Relaxed structures from a DFT study of these cases:
- the reaction Mg* + Htfac(g) → Mg(tfac)* + H* (on O) (tfac = trifluoroacetylacetonate) at a top Mg atom (originally bonded to 5 O) on bare MgO(100)
- a top Mg atom (originally bonded to 5 O) carrying 1 tfac (the surface has 1 H on its O atoms; tfac = trifluoroacetylacetonate) on bare MgO(100)

They can include metastable forms and reference structures, such as a clean host or a free molecule. Learned potentials proposed many of the starting structures, and made any amorphous part.

A slab (C5F3H5Mg48O50), relaxed in r2SCAN+rVV10 with the first 32 atoms held:
111
Lattice="11.8655 0 0 0 11.8655 0 0 0 25" pbc="T T F"
O 1.464 1.476 6
O 4.431 1.476 6
O 7.397 1.476 6
O 10.364 1.476 6
Mg 2.948 2.96 6.04
Mg 5.915 2.96 6.04
Mg 8.881 2.96 6.04
Mg 11.847 2.96 6.04
O 1.464 4.442 6
O 4.431 4.442 6
O 7.397 4.442 6
O 10.364 4.442 6
Mg 2.948 5.926 6.04
Mg 5.915 5.926 6.04
Mg 8.881 5.926 6.04
Mg 11.847 5.926 6.04
O 1.464 7.408 6
O 4.431 7.408 6
O 7.397 7.408 6
O 10.364 7.408 6
Mg 2.948 8.892 6.04
Mg 5.915 8.892 6.04
Mg 8.881 8.892 6.04
Mg 11.847 8.892 6.04
O 1.464 10.375 6
O 4.431 10.375 6
O 7.397 10.375 6
O 10.364 10.375 6
Mg 2.948 11.859 6.04
Mg 5.915 11.859 6.04
Mg 8.881 11.859 6.04
Mg 11.847 11.859 6.04
Mg 1.469 1.472 8.116
Mg 4.438 1.477 8.127
Mg 7.391 1.478 8.135
Mg 10.37 1.463 8.11
O 2.947 2.961 8.119
O 5.923 2.972 8.145
O 8.877 2.969 8.133
O 11.848 2.958 8.113
Mg 1.466 4.441 8.112
Mg 4.434 4.433 8.13
Mg 7.397 4.441 8.089
Mg 10.358 4.447 8.13
O 2.946 5.928 8.117
O 5.918 5.92 8.127
O 8.872 5.918 8.148
O 11.846 5.927 8.119
Mg 1.463 7.412 8.117
Mg 4.42 7.42 8.106
Mg 7.403 7.407 8.13
Mg 10.362 7.409 8.122
O 2.944 8.894 8.116
O 5.911 8.89 8.116
O 8.882 8.888 8.121
O 11.847 8.891 8.118
Mg 1.466 10.376 8.115
Mg 4.433 10.381 8.12
Mg 7.397 10.38 8.12
Mg 10.363 10.374 8.119
O 2.946 11.857 8.116
O 5.913 11.858 8.122
O 8.887 11.855 8.117
O 11.852 11.854 8.114
O 1.466 1.476 10.235
O 4.407 1.461 10.225
O 7.423 1.471 10.202
O 10.395 1.454 10.221
Mg 8.961 2.874 10.203
Mg 2.94 2.958 10.199
Mg 11.863 2.952 10.183
O 1.461 4.442 10.237
O 10.367 4.43 10.227
O 4.423 4.461 10.234
Mg 2.932 5.927 10.197
Mg 11.86 5.923 10.19
Mg 5.832 5.998 10.175
O 1.463 7.408 10.238
O 4.411 7.427 10.227
O 7.381 7.401 10.232
O 10.383 7.425 10.246
Mg 2.944 8.899 10.198
Mg 5.913 8.908 10.197
Mg 8.876 8.906 10.202
Mg 11.85 8.897 10.2
O 1.465 10.375 10.237
O 4.429 10.374 10.237
O 7.397 10.366 10.227
O 10.366 10.371 10.238
Mg 8.883 11.84 10.222
Mg 2.948 11.857 10.199
Mg 5.916 11.851 10.229
Mg 11.854 11.852 10.195
Mg 5.839 2.897 10.338
O 7.362 4.439 10.251
Mg 8.944 6.005 10.315
H 7.449 4.569 11.226
O 6.42 3.095 12.406
O 8.45 5.331 12.388
F 6.234 0.452 12.623
F 8.404 0.277 12.709
C 7.468 2.526 12.776
C 9.141 4.42 12.914
C 8.748 3.054 13
C 7.346 1.018 13.135
H 10.799 5.75 13.11
H 11.226 4.025 13.332
H 9.484 2.37 13.402
C 10.471 4.792 13.51
F 7.282 0.857 14.463
H 10.358 4.895 14.593

A slab (C5F3H5Mg48O50), relaxed in r2SCAN+rVV10 with the first 32 atoms held:
111
Lattice="11.8655 0 0 0 11.8655 0 0 0 25" pbc="T T F"
O 1.464 1.476 6
O 4.431 1.476 6
O 7.397 1.476 6
O 10.364 1.476 6
Mg 2.948 2.96 6.04
Mg 5.915 2.96 6.04
Mg 8.881 2.96 6.04
Mg 11.847 2.96 6.04
O 1.464 4.442 6
O 4.431 4.442 6
O 7.397 4.442 6
O 10.364 4.442 6
Mg 2.948 5.926 6.04
Mg 5.915 5.926 6.04
Mg 8.881 5.926 6.04
Mg 11.847 5.926 6.04
O 1.464 7.408 6
O 4.431 7.408 6
O 7.397 7.408 6
O 10.364 7.408 6
Mg 2.948 8.892 6.04
Mg 5.915 8.892 6.04
Mg 8.881 8.892 6.04
Mg 11.847 8.892 6.04
O 1.464 10.375 6
O 4.431 10.375 6
O 7.397 10.375 6
O 10.364 10.375 6
Mg 2.948 11.859 6.04
Mg 5.915 11.859 6.04
Mg 8.881 11.859 6.04
Mg 11.847 11.859 6.04
Mg 1.47 1.474 8.119
Mg 4.426 1.476 8.124
Mg 7.389 1.478 8.134
Mg 10.371 1.467 8.112
O 2.945 2.958 8.118
O 8.866 2.98 8.143
O 11.839 2.959 8.117
Mg 1.472 4.438 8.118
Mg 7.378 4.444 8.073
Mg 10.368 4.442 8.125
O 2.946 5.93 8.116
O 8.869 5.905 8.14
O 11.842 5.926 8.119
Mg 1.468 7.41 8.117
Mg 4.43 7.408 8.124
Mg 7.392 7.409 8.13
Mg 10.373 7.417 8.112
O 2.945 8.893 8.114
O 5.913 8.893 8.115
O 8.888 8.893 8.11
O 11.849 8.892 8.116
Mg 1.467 10.376 8.113
Mg 4.429 10.376 8.117
Mg 7.397 10.377 8.113
Mg 10.367 10.376 8.115
O 2.943 11.851 8.11
O 5.916 11.857 8.114
O 8.885 11.861 8.114
O 11.845 11.855 8.113
O 5.934 2.973 8.155
Mg 4.438 4.44 8.153
O 5.932 5.915 8.157
O 4.406 1.439 10.198
O 1.453 1.469 10.22
O 7.417 1.47 10.22
O 10.378 1.464 10.235
Mg 8.945 2.888 10.203
Mg 2.936 2.95 10.234
Mg 11.864 2.955 10.198
O 1.457 4.441 10.234
O 4.418 4.449 10.215
O 10.361 4.443 10.245
Mg -0.001 5.924 10.199
Mg 2.939 5.918 10.197
Mg 8.946 6 10.2
O 1.463 7.407 10.238
O 4.404 7.442 10.233
O 7.425 7.425 10.195
O 10.383 7.421 10.235
Mg 2.944 8.899 10.193
Mg 5.919 8.907 10.196
Mg 8.881 8.907 10.19
Mg 11.854 8.896 10.197
O 1.464 10.372 10.235
O 4.432 10.373 10.235
O 7.399 10.377 10.232
O 10.365 10.376 10.234
Mg 5.91 11.849 10.203
Mg 8.879 11.846 10.196
Mg 2.945 11.855 10.197
Mg 11.854 11.855 10.196
Mg 5.833 2.863 10.323
Mg 5.844 6.023 10.339
O 7.486 4.438 10.429
H 7.212 4.467 11.369
O 5.92 3.106 12.369
O 6.182 5.918 12.378
F 2.958 2.384 12.692
C 5.031 3.418 13.193
H 4.529 7.798 13.198
C 5.356 5.853 13.324
F 4.552 1.074 13.379
C 4.036 2.292 13.541
C 4.762 4.653 13.769
C 4.954 7.151 13.971
H 5.849 7.65 14.348
H 4.005 4.705 14.539
F 3.538 2.367 14.781
H 4.237 7.027 14.78

A slab (C5F3H5Mg48O50), relaxed in r2SCAN+rVV10 with the first 32 atoms held:
111
Lattice="11.8655 0 0 0 11.8655 0 0 0 25" pbc="T T F"
O 1.464 1.476 6
O 4.431 1.476 6
O 7.397 1.476 6
O 10.364 1.476 6
Mg 2.948 2.96 6.04
Mg 5.915 2.96 6.04
Mg 8.881 2.96 6.04
Mg 11.847 2.96 6.04
O 1.464 4.442 6
O 4.431 4.442 6
O 7.397 4.442 6
O 10.364 4.442 6
Mg 2.948 5.926 6.04
Mg 5.915 5.926 6.04
Mg 8.881 5.926 6.04
Mg 11.847 5.926 6.04
O 1.464 7.408 6
O 4.431 7.408 6
O 7.397 7.408 6
O 10.364 7.408 6
Mg 2.948 8.892 6.04
Mg 5.915 8.892 6.04
Mg 8.881 8.892 6.04
Mg 11.847 8.892 6.04
O 1.464 10.375 6
O 4.431 10.375 6
O 7.397 10.375 6
O 10.364 10.375 6
Mg 2.948 11.859 6.04
Mg 5.915 11.859 6.04
Mg 8.881 11.859 6.04
Mg 11.847 11.859 6.04
Mg 1.469 1.474 8.119
Mg 4.426 1.476 8.123
Mg 7.389 1.477 8.134
Mg 10.372 1.467 8.113
O 2.944 2.958 8.118
O 8.866 2.98 8.143
O 11.839 2.959 8.117
Mg 1.471 4.439 8.117
Mg 7.377 4.444 8.073
Mg 10.368 4.442 8.125
O 2.946 5.93 8.116
O 8.869 5.905 8.141
O 11.843 5.926 8.119
Mg 1.468 7.41 8.117
Mg 4.431 7.408 8.125
Mg 7.391 7.408 8.131
Mg 10.372 7.418 8.112
O 2.945 8.893 8.114
O 5.913 8.892 8.115
O 8.888 8.893 8.111
O 11.849 8.892 8.116
Mg 1.466 10.376 8.114
Mg 4.429 10.377 8.117
Mg 7.397 10.377 8.113
Mg 10.367 10.376 8.115
O 2.943 11.851 8.11
O 5.916 11.857 8.114
O 8.885 11.861 8.114
O 11.846 11.856 8.114
O 5.934 2.973 8.154
Mg 4.439 4.44 8.153
O 5.932 5.914 8.157
O 4.405 1.439 10.198
O 1.454 1.47 10.221
O 7.417 1.469 10.218
O 10.379 1.464 10.235
Mg 8.945 2.888 10.203
Mg -0.001 2.956 10.198
Mg 2.936 2.951 10.229
O 1.457 4.442 10.233
O 4.417 4.447 10.216
O 10.361 4.443 10.246
Mg -0.001 5.924 10.199
Mg 2.938 5.919 10.195
Mg 8.945 6 10.2
O 1.463 7.408 10.237
O 4.403 7.442 10.232
O 7.425 7.424 10.198
O 10.383 7.421 10.235
Mg 2.944 8.899 10.193
Mg 5.919 8.907 10.196
Mg 8.881 8.906 10.19
Mg 11.854 8.896 10.198
O 1.463 10.373 10.235
O 4.432 10.373 10.235
O 7.399 10.377 10.232
O 10.365 10.375 10.234
Mg 5.91 11.848 10.203
Mg 8.879 11.846 10.195
Mg 2.945 11.855 10.198
Mg 11.854 11.855 10.196
Mg 5.834 2.862 10.323
Mg 5.843 6.023 10.341
O 7.485 4.438 10.427
H 7.211 4.465 11.367
O 5.939 3.092 12.367
O 6.172 5.903 12.378
F 2.989 2.333 12.746
C 5.06 3.389 13.207
H 4.446 7.733 13.204
C 5.356 5.828 13.332
F 4.615 1.039 13.386
C 4.086 2.249 13.568
C 4.787 4.62 13.791
C 4.931 7.122 13.971
H 5.819 7.667 14.296
H 4.042 4.663 14.572
F 3.618 2.309 14.822
H 4.254 6.988 14.813
